Relaxed structures from a DFT study of Ca on Cu's site at the intrinsic stacking fault on (111) in Cu (Fm-3m)

They can include metastable forms and reference structures, such as a clean host or a free molecule. Learned potentials proposed many of the starting structures, and made any amorphous part.

A guest at one site (CaCu131), relaxed in r2SCAN:
132
Lattice="7.5852 -4.3793 0 0 8.7586 0 0 0 22.7193" pbc="T T T"
Cu 5.054 -2.919 2.046
Cu 7.584 -2.919 2.04
Cu 3.79 -0.728 2.04
Cu 6.319 -0.728 2.046
Cu 2.53 1.461 2.04
Cu 5.059 1.461 2.046
Cu 1.264 3.646 2.04
Cu 3.795 3.651 2.046
Cu 6.324 3.651 2.04
Cu 0 5.837 2.046
Cu 2.529 5.837 2.046
Cu 1.264 8.027 2.04
Cu 6.319 -3.646 4.094
Cu 5.043 -1.452 4.094
Cu 7.581 -1.459 4.094
Cu 1.264 0.73 4.085
Cu 3.795 0.733 4.094
Cu 6.321 0.73 4.112
Cu 2.532 2.92 4.094
Cu 5.071 2.928 4.094
Cu 1.264 5.093 4.094
Cu 3.793 5.109 4.112
Cu 0.002 7.295 4.094
Cu 2.527 7.295 4.094
Cu 6.287 -2.17 6.121
Cu 2.53 -0.001 6.133
Cu 1.264 2.192 6.133
Cu 3.826 2.209 6.121
Cu 7.583 4.378 6.133
Cu 1.264 6.53 6.121
Cu 5.045 0.008 6.172
Cu 7.584 -0.014 6.172
Cu 6.334 2.196 6.172
Cu 2.53 4.365 6.172
Cu 5.068 4.388 6.172
Cu 3.78 6.575 6.172
Cu 7.521 -2.882 8.119
Cu 2.593 1.497 8.119
Cu 1.264 7.954 8.119
Cu 5.032 -2.897 8.225
Cu 6.289 -0.72 8.225
Cu 5.081 1.482 8.225
Cu 3.824 3.659 8.225
Cu 0.007 5.807 8.225
Cu 2.521 5.807 8.225
Cu 3.755 -0.708 8.257
Cu 1.264 3.606 8.257
Cu 6.359 3.671 8.257
Cu 5.031 -1.445 10.32
Cu 7.498 -1.373 10.317
Ca 1.264 0.73 10.33
Cu 6.321 0.73 10.317
Cu 3.911 0.762 10.317
Cu 7.554 2.8 10.317
Cu 5.083 2.934 10.32
Cu 2.616 3.006 10.317
Cu 1.264 5.079 10.32
Cu 3.793 5.109 10.317
Cu 6.202 5.141 10.317
Cu 2.56 7.18 10.317
Cu 5.032 -2.903 12.417
Cu 3.756 -0.709 12.393
Cu 6.294 -0.716 12.417
Cu 5.082 1.476 12.417
Cu 1.264 3.608 12.393
Cu 3.819 3.663 12.417
Cu 6.357 3.67 12.393
Cu 0.002 5.809 12.417
Cu 2.527 5.809 12.417
Cu 7.512 -2.877 12.519
Cu 2.601 1.502 12.519
Cu 1.264 7.944 12.519
Cu 2.548 -1.47 14.509
Cu 5.06 -1.462 14.479
Cu 1.264 0.73 14.496
Cu 3.811 0.718 14.509
Cu 6.321 0.73 14.486
Cu 0.001 2.942 14.509
Cu 2.527 2.942 14.509
Cu 5.053 2.918 14.479
Cu 7.565 2.909 14.509
Cu 1.264 5.113 14.479
Cu 3.793 5.109 14.486
Cu 6.302 5.097 14.509
Cu 3.8 -2.192 16.55
Cu 6.322 -2.19 16.546
Cu 0 0 16.549
Cu 2.529 0 16.549
Cu 5.062 -0.005 16.55
Cu 1.264 2.19 16.549
Cu 3.792 2.189 16.546
Cu 6.314 2.187 16.55
Cu 0.001 4.387 16.55
Cu 2.527 4.387 16.55
Cu 5.051 4.374 16.55
Cu 1.264 6.57 16.546
Cu 5.058 -2.921 18.603
Cu 1.264 -0.73 18.602
Cu 3.793 -0.73 18.601
Cu 6.323 -0.731 18.603
Cu 0 1.46 18.602
Cu 2.529 1.46 18.602
Cu 5.055 1.459 18.603
Cu 3.791 3.649 18.603
Cu 6.32 3.649 18.601
Cu 1.264 3.65 18.601
Cu 0 5.841 18.603
Cu 2.529 5.841 18.603
Cu 6.32 -3.65 20.656
Cu 2.529 -1.46 20.656
Cu 5.056 -1.459 20.657
Cu 1.264 0.73 20.653
Cu 3.793 0.729 20.656
Cu 6.321 0.73 20.654
Cu 0 2.92 20.656
Cu 2.528 2.92 20.656
Cu 5.057 2.92 20.657
Cu 1.264 5.108 20.657
Cu 3.793 5.109 20.654
Cu -0.001 7.299 20.656
Cu 6.32 -2.189 22.708
Cu 0.001 0 22.706
Cu 2.528 0 22.706
Cu 5.057 0.001 22.71
Cu 7.584 0 22.71
Cu 1.264 2.189 22.706
Cu 3.793 2.19 22.708
Cu 6.322 2.189 22.71
Cu 2.53 4.379 22.71
Cu 5.056 4.381 22.71
Cu 1.264 6.568 22.708
Cu 3.792 6.568 22.71

A guest at one site (CaCu131), relaxed in r2SCAN:
132
Lattice="7.5852 -4.3793 0 0 8.7586 0 0 0 22.7193" pbc="T T T"
Cu 5.057 -2.92 2.045
Cu 7.583 -2.916 2.031
Cu 3.791 -0.733 2.031
Cu 6.307 -0.722 2.029
Cu 2.528 1.46 2.022
Cu 5.059 1.463 2.031
Cu 1.26 3.65 2.031
Cu 3.796 3.65 2.031
Cu 6.335 3.658 2.029
Cu 0 5.839 2.045
Cu 2.528 5.823 2.029
Cu 1.266 8.025 2.031
Cu 6.331 -3.641 4.106
Cu 5.045 -1.455 4.106
Cu 7.551 -1.44 4.058
Cu 1.262 0.729 4.07
Cu 3.795 0.729 4.07
Cu 6.311 0.738 4.106
Cu 2.528 2.922 4.07
Cu 5.091 2.939 4.058
Cu 1.262 5.096 4.106
Cu 3.795 5.096 4.106
Cu 0.012 7.304 4.106
Cu 2.528 7.26 4.058
Cu 2.528 -0.074 6.057
Cu 1.2 2.227 6.057
Cu 3.857 2.227 6.057
Cu 6.299 -2.171 6.163
Cu 0.03 0.018 6.186
Cu 5.026 0.018 6.186
Cu 7.559 0.01 6.163
Cu 6.343 2.208 6.163
Cu 2.528 4.344 6.186
Cu 5.083 4.389 6.163
Cu 1.269 6.541 6.163
Cu 3.788 6.541 6.163
Cu 5.057 -2.92 8.248
Cu 0 5.839 8.248
Cu 7.468 -2.916 8.25
Cu 3.848 -0.833 8.25
Cu 6.318 -0.728 8.252
Ca 2.528 1.46 8.263
Cu 5.174 1.463 8.25
Cu 1.203 3.749 8.25
Cu 3.854 3.749 8.25
Cu 6.324 3.651 8.252
Cu 2.528 5.836 8.252
Cu 1.209 7.926 8.25
Cu 5.079 -1.473 10.341
Cu 2.528 -1.427 10.327
Cu 6.344 0.718 10.341
Cu 0.029 2.903 10.327
Cu 5.028 2.903 10.327
Cu 7.563 2.906 10.341
Cu 1.263 5.135 10.341
Cu 3.793 5.135 10.341
Cu 6.298 5.097 10.341
Cu 1.188 0.686 10.445
Cu 3.869 0.686 10.445
Cu 2.528 3.007 10.445
Cu 5.057 -2.92 12.417
Cu 7.567 -2.905 12.443
Cu 3.789 -0.753 12.443
Cu 6.313 -0.725 12.412
Cu 2.528 1.46 12.423
Cu 5.075 1.474 12.443
Cu 1.242 3.658 12.443
Cu 3.814 3.658 12.443
Cu 6.329 3.654 12.412
Cu 0 5.839 12.417
Cu 2.528 5.83 12.412
Cu 1.267 8.005 12.443
Cu 5.06 -1.462 14.485
Cu 7.581 -1.458 14.491
Cu 1.264 0.73 14.483
Cu 3.793 0.73 14.483
Cu 6.325 0.728 14.485
Cu 2.528 2.92 14.483
Cu 5.061 2.922 14.491
Cu 7.582 2.917 14.485
Cu 1.264 5.113 14.485
Cu 3.793 5.113 14.485
Cu 6.317 5.107 14.485
Cu 2.528 7.294 14.491
Cu 3.793 -2.189 16.54
Cu 6.321 -2.191 16.54
Cu 2.528 0 16.537
Cu 5.058 -0.001 16.536
Cu 1.264 2.19 16.537
Cu 3.792 2.19 16.537
Cu 6.321 2.189 16.54
Cu 0.001 4.38 16.54
Cu 2.528 4.38 16.536
Cu 5.056 4.38 16.54
Cu 7.584 4.379 16.536
Cu 1.263 6.57 16.54
Cu 5.057 -2.92 18.592
Cu 1.264 -0.73 18.591
Cu 3.793 -0.73 18.591
Cu 6.321 -0.73 18.593
Cu 0 1.459 18.591
Cu 2.528 1.46 18.588
Cu 5.057 1.459 18.591
Cu 1.265 3.65 18.591
Cu 3.792 3.65 18.591
Cu 6.321 3.649 18.593
Cu 0 5.839 18.592
Cu 2.528 5.839 18.593
Cu 6.321 -3.648 20.646
Cu 2.528 -1.46 20.644
Cu 5.056 -1.461 20.646
Cu 1.265 0.73 20.641
Cu 3.792 0.73 20.641
Cu 6.321 0.731 20.646
Cu 0 2.92 20.644
Cu 2.528 2.918 20.641
Cu 5.057 2.92 20.644
Cu 1.263 5.109 20.646
Cu 3.794 5.109 20.646
Cu 0.001 7.298 20.646
Cu 6.319 -2.188 22.701
Cu 0.004 0.002 22.694
Cu 2.528 -0.001 22.695
Cu 5.053 0.002 22.694
Cu 7.583 0.001 22.701
Cu 1.263 2.19 22.695
Cu 3.794 2.19 22.695
Cu 6.323 2.191 22.701
Cu 2.528 4.375 22.694
Cu 5.059 4.38 22.701
Cu 1.264 6.567 22.701
Cu 3.793 6.567 22.701

A guest at one site (CaCu131), relaxed in r2SCAN:
132
Lattice="7.5852 -4.3793 0 0 8.7586 0 0 0 22.7193" pbc="T T T"
Cu 5.022 -2.899 1.992
Cu 1.266 -0.731 2.004
Cu 3.782 -0.721 2.042
Cu 6.319 -0.743 2.042
Cu 0 1.462 2.004
Cu 2.564 1.48 1.992
Cu 5.069 1.465 2.042
Cu 1.266 3.636 2.042
Cu 6.319 3.648 2.004
Cu 3.803 3.658 2.042
Cu 0 5.798 1.992
Cu 2.516 5.844 2.042
Cu 6.255 -3.611 3.988
Cu 1.33 0.768 3.988
Cu 0 7.222 3.988
Cu 2.498 -1.442 4.122
Cu 5.03 -1.45 4.099
Cu 3.814 0.748 4.099
Cu 6.325 0.702 4.099
Cu 0 2.884 4.122
Cu 2.555 2.93 4.099
Cu 5.087 2.937 4.122
Cu 1.26 5.081 4.099
Cu 3.771 5.127 4.099
Cu 3.792 -2.189 6.188
Cu 6.262 -2.089 6.188
Ca 0 0 6.186
Cu 2.645 0 6.188
Cu 5.057 0 6.187
Cu 6.263 2.088 6.188
Cu 3.793 2.19 6.188
Cu 1.323 2.29 6.188
Cu 0 4.379 6.188
Cu 2.528 4.379 6.187
Cu 4.94 4.38 6.188
Cu 1.322 6.468 6.188
Cu 5.086 -2.937 8.253
Cu 3.815 -0.747 8.275
Cu 6.325 -0.702 8.275
Cu 2.499 1.443 8.253
Cu 5.031 1.449 8.275
Cu 3.77 3.632 8.275
Cu 1.26 3.677 8.275
Cu 2.555 5.829 8.275
Cu 0 5.873 8.253
Cu 1.331 -0.769 8.383
Cu 0 1.537 8.383
Cu 6.254 3.611 8.383
Cu 5.069 -1.463 10.337
Cu 3.784 0.721 10.337
Cu 6.318 0.742 10.337
Cu 2.516 2.916 10.337
Cu 1.267 5.121 10.337
Cu 3.801 5.1 10.337
Cu 6.319 -3.648 10.37
Cu 2.563 -1.48 10.384
Cu 1.266 0.731 10.37
Cu 5.022 2.9 10.384
Cu 0 2.959 10.384
Cu 0 7.297 10.37
Cu 5.052 -2.917 12.415
Cu 1.267 -0.732 12.423
Cu 3.798 -0.726 12.42
Cu 6.315 -0.727 12.42
Cu 0 1.463 12.423
Cu 2.533 1.462 12.415
Cu 5.057 1.453 12.42
Cu 6.318 3.648 12.423
Cu 1.27 3.653 12.42
Cu 3.787 3.653 12.42
Cu 0 5.834 12.415
Cu 2.528 5.832 12.42
Cu 6.32 -3.649 14.475
Cu 2.53 -1.461 14.475
Cu 5.057 -1.46 14.477
Cu 1.265 0.731 14.475
Cu 3.792 0.73 14.477
Cu 6.321 0.73 14.477
Cu 0 2.922 14.475
Cu 2.528 2.919 14.477
Cu 5.055 2.918 14.475
Cu 1.264 5.11 14.477
Cu 3.793 5.109 14.477
Cu 0 7.297 14.475
Cu 3.793 -2.19 16.53
Cu 6.321 -2.189 16.528
Cu 0 0 16.524
Cu 2.529 -0.001 16.528
Cu 5.057 0 16.528
Cu 1.264 2.19 16.528
Cu 3.792 2.189 16.53
Cu 6.32 2.19 16.528
Cu 0 4.38 16.53
Cu 2.528 4.379 16.528
Cu 5.056 4.379 16.528
Cu 1.265 6.569 16.528
Cu 5.056 -2.919 18.58
Cu 1.263 -0.729 18.577
Cu 3.793 -0.729 18.582
Cu 6.32 -0.73 18.582
Cu 0 1.458 18.577
Cu 2.529 1.46 18.58
Cu 5.058 1.459 18.582
Cu 1.266 3.649 18.582
Cu 3.792 3.651 18.582
Cu 6.322 3.65 18.577
Cu 0 5.839 18.58
Cu 2.528 5.838 18.582
Cu 6.32 -3.649 20.631
Cu 2.525 -1.458 20.629
Cu 5.055 -1.459 20.637
Cu 1.265 0.731 20.631
Cu 3.795 0.731 20.637
Cu 6.321 0.727 20.637
Cu 0 2.915 20.629
Cu 2.531 2.921 20.637
Cu 5.06 2.922 20.629
Cu 1.264 5.107 20.637
Cu 3.791 5.11 20.637
Cu 0 7.298 20.631
Cu 3.778 -2.181 22.683
Cu 6.317 -2.189 22.685
Cu 0 0 22.677
Cu 2.531 0.003 22.685
Cu 5.057 0 22.7
Cu 1.268 2.19 22.685
Cu 3.808 2.198 22.683
Cu 6.323 2.186 22.685
Cu 0 4.362 22.683
Cu 2.528 4.379 22.7
Cu 5.054 4.383 22.685
Cu 1.262 6.565 22.685

A guest at one site (CaCu131), relaxed in r2SCAN:
132
Lattice="7.5852 -4.3793 0 0 8.7586 0 0 0 22.7193" pbc="T T T"
Cu 5.057 -2.92 2.059
Cu 7.469 -2.92 2.059
Cu 3.851 -0.831 2.059
Cu 6.321 -0.73 2.059
Ca 2.528 1.46 2.06
Cu 5.173 1.46 2.059
Cu 6.321 3.649 2.059
Cu 1.206 3.75 2.059
Cu 3.851 3.75 2.059
Cu 0 5.839 2.059
Cu 2.528 5.839 2.059
Cu 1.206 7.928 2.059
Cu 5.083 -1.47 4.148
Cu 2.528 -1.425 4.125
Cu 6.343 0.712 4.148
Cu 0.03 2.902 4.125
Cu 5.026 2.902 4.125
Cu 7.559 2.909 4.148
Cu 1.269 5.137 4.148
Cu 3.788 5.137 4.148
Cu 6.299 5.091 4.148
Cu 1.198 0.692 4.258
Cu 3.859 0.692 4.258
Cu 2.528 2.996 4.258
Cu 3.795 -2.177 6.204
Cu 6.331 -2.198 6.204
Cu 2.528 -0.002 6.242
Cu 1.262 2.191 6.242
Cu 3.795 2.191 6.242
Cu 6.311 2.181 6.204
Cu 0.012 4.375 6.204
Cu 5.044 4.375 6.204
Cu 1.262 6.582 6.204
Cu 5.092 -0.02 6.254
Cu 2.528 4.42 6.254
Cu 7.55 4.359 6.254
Cu 5.057 -2.92 8.265
Cu 7.583 -2.923 8.279
Cu 3.796 -0.73 8.279
Cu 6.336 -0.738 8.282
Cu 2.528 1.46 8.288
Cu 5.059 1.457 8.279
Cu 6.306 3.641 8.282
Cu 1.266 3.653 8.279
Cu 3.791 3.653 8.279
Cu 0 5.839 8.265
Cu 2.528 5.856 8.282
Cu 1.26 8.028 8.279
Cu 2.528 -1.455 10.339
Cu 5.059 -1.461 10.331
Cu 1.263 0.729 10.336
Cu 3.794 0.729 10.336
Cu 6.323 0.729 10.331
Cu 0.004 2.917 10.339
Cu 2.528 2.921 10.336
Cu 5.053 2.917 10.339
Cu 7.583 2.919 10.331
Cu 1.264 5.111 10.331
Cu 3.793 5.111 10.331
Cu 6.319 5.108 10.331
Cu 5.057 -2.92 12.395
Cu 7.584 -2.921 12.398
Cu 3.794 -0.731 12.398
Cu 6.321 -0.73 12.398
Cu 2.528 1.46 12.395
Cu 5.058 1.459 12.398
Cu 6.321 3.649 12.398
Cu 1.264 3.651 12.398
Cu 3.792 3.651 12.398
Cu 0 5.839 12.395
Cu 2.528 5.84 12.398
Cu 1.262 8.028 12.398
Cu 6.32 -3.649 14.455
Cu 2.528 -1.46 14.453
Cu 5.057 -1.461 14.455
Cu 1.265 0.73 14.451
Cu 3.792 0.73 14.451
Cu 6.322 0.731 14.455
Cu 0 2.92 14.453
Cu 2.528 2.919 14.451
Cu 5.057 2.92 14.453
Cu 1.263 5.11 14.455
Cu 3.794 5.11 14.455
Cu 0 7.297 14.455
Cu 6.319 -2.189 16.509
Cu 0.003 0.002 16.502
Cu 2.528 -0.001 16.503
Cu 5.053 0.002 16.502
Cu 7.583 0.001 16.509
Cu 1.263 2.19 16.503
Cu 3.794 2.19 16.503
Cu 6.323 2.191 16.509
Cu 2.528 4.375 16.502
Cu 5.059 4.38 16.509
Cu 1.264 6.567 16.509
Cu 3.793 6.567 16.509
Cu 2.528 1.46 18.549
Cu 5.057 -2.92 18.572
Cu 7.583 -2.916 18.557
Cu 3.791 -0.733 18.557
Cu 6.306 -0.721 18.555
Cu 5.059 1.463 18.557
Cu 1.26 3.65 18.557
Cu 3.796 3.65 18.557
Cu 6.336 3.658 18.555
Cu 0 5.839 18.572
Cu 2.528 5.822 18.555
Cu 1.266 8.025 18.557
Cu 6.331 -3.641 20.633
Cu 5.044 -1.455 20.633
Cu 7.55 -1.439 20.583
Cu 1.262 0.729 20.595
Cu 3.795 0.729 20.595
Cu 6.311 0.738 20.633
Cu 2.528 2.922 20.595
Cu 5.092 2.94 20.583
Cu 1.262 5.096 20.633
Cu 3.795 5.096 20.633
Cu 0.012 7.303 20.633
Cu 2.528 7.258 20.583
Cu 2.528 -0.076 22.58
Cu 1.198 2.228 22.58
Cu 3.859 2.228 22.58
Cu 6.299 -2.172 22.69
Cu 0.03 0.018 22.713
Cu 5.026 0.018 22.713
Cu 7.559 0.01 22.69
Cu 6.343 2.207 22.69
Cu 2.528 4.344 22.713
Cu 5.083 4.389 22.69
Cu 1.269 6.541 22.69
Cu 3.788 6.541 22.69

A guest at one site (CaCu131), relaxed in r2SCAN:
132
Lattice="7.5852 -4.3793 0 0 8.7586 0 0 0 22.7193" pbc="T T T"
Cu 5.087 -2.937 2.061
Cu 3.814 -0.748 2.084
Cu 6.325 -0.702 2.084
Cu 2.498 1.442 2.061
Cu 5.031 1.45 2.084
Cu 3.771 3.632 2.084
Cu 1.26 3.677 2.084
Cu 2.555 5.829 2.084
Cu 0 5.874 2.061
Cu 1.33 -0.768 2.194
Cu 0 1.536 2.194
Cu 6.255 3.611 2.194
Cu 5.069 -1.464 4.14
Cu 3.782 0.721 4.14
Cu 6.319 0.743 4.14
Cu 2.516 2.915 4.14
Cu 1.266 5.122 4.14
Cu 3.803 5.101 4.14
Cu 6.319 -3.648 4.178
Cu 2.563 -1.48 4.19
Cu 1.266 0.731 4.178
Cu 5.022 2.899 4.19
Cu 0 2.96 4.19
Cu 0 7.296 4.178
Cu 3.807 -2.198 6.218
Cu 6.323 -2.186 6.216
Cu 0 0 6.225
Cu 2.531 -0.003 6.216
Cu 5.057 0 6.202
Cu 1.263 2.193 6.216
Cu 3.778 2.181 6.218
Cu 6.317 2.189 6.216
Cu 0 4.396 6.218
Cu 2.528 4.379 6.202
Cu 5.054 4.376 6.216
Cu 1.268 6.569 6.216
Cu 5.06 -2.921 8.271
Cu 1.265 -0.731 8.27
Cu 3.795 -0.731 8.264
Cu 6.321 -0.728 8.264
Cu 0 1.461 8.27
Cu 2.525 1.458 8.271
Cu 5.055 1.459 8.264
Cu 3.791 3.648 8.264
Cu 6.32 3.649 8.27
Cu 1.264 3.652 8.264
Cu 0 5.843 8.271
Cu 2.53 5.838 8.264
Cu 6.321 -3.65 10.325
Cu 2.53 -1.461 10.324
Cu 5.058 -1.459 10.322
Cu 1.264 0.73 10.325
Cu 3.793 0.729 10.322
Cu 6.32 0.73 10.322
Cu 0 2.921 10.324
Cu 2.528 2.921 10.322
Cu 5.055 2.919 10.324
Cu 1.266 5.109 10.322
Cu 3.792 5.108 10.322
Cu 0 7.299 10.325
Cu 5.055 -2.919 12.385
Cu 1.264 -0.73 12.384
Cu 3.793 -0.729 12.387
Cu 6.32 -0.73 12.387
Cu 0 1.459 12.384
Cu 2.53 1.461 12.385
Cu 5.058 1.459 12.387
Cu 1.266 3.649 12.387
Cu 6.321 3.65 12.384
Cu 3.792 3.651 12.387
Cu 0 5.838 12.385
Cu 2.528 5.838 12.387
Cu 6.32 -3.649 14.44
Cu 2.525 -1.458 14.439
Cu 5.055 -1.459 14.446
Cu 1.265 0.731 14.44
Cu 3.795 0.731 14.446
Cu 6.321 0.728 14.446
Cu 0 2.916 14.439
Cu 2.53 2.921 14.446
Cu 5.06 2.921 14.439
Cu 1.264 5.107 14.446
Cu 3.791 5.11 14.446
Cu 0 7.297 14.44
Cu 3.778 -2.181 16.491
Cu 6.317 -2.189 16.493
Cu 0 0 16.485
Cu 2.531 0.003 16.493
Cu 5.057 0 16.508
Cu 1.268 2.19 16.493
Cu 3.807 2.198 16.491
Cu 6.323 2.186 16.493
Cu 0 4.362 16.491
Cu 2.528 4.379 16.508
Cu 5.054 4.382 16.493
Cu 1.263 6.565 16.493
Cu 5.022 -2.899 18.519
Cu 1.266 -0.731 18.531
Cu 0 1.462 18.531
Cu 2.563 1.48 18.519
Cu 6.319 3.648 18.531
Cu 0 5.799 18.519
Cu 3.782 -0.721 18.569
Cu 6.319 -0.743 18.569
Cu 5.069 1.464 18.569
Cu 1.266 3.636 18.569
Cu 3.803 3.658 18.569
Cu 2.516 5.844 18.569
Cu 6.255 -3.611 20.516
Cu 1.33 0.768 20.516
Cu 0 7.223 20.516
Cu 2.498 -1.442 20.649
Cu 5.031 -1.45 20.626
Cu 3.814 0.748 20.626
Cu 6.325 0.702 20.626
Cu 0 2.885 20.649
Cu 2.555 2.93 20.626
Cu 5.087 2.937 20.649
Cu 1.26 5.081 20.626
Cu 3.771 5.127 20.626
Cu 3.793 -2.19 22.714
Cu 6.263 -2.089 22.714
Ca 0 0 22.714
Cu 2.645 0 22.714
Cu 5.057 0 22.714
Cu 6.263 2.089 22.714
Cu 3.793 2.19 22.714
Cu 1.323 2.291 22.714
Cu 0 4.379 22.714
Cu 2.528 4.379 22.714
Cu 4.94 4.379 22.714
Cu 1.323 6.468 22.714
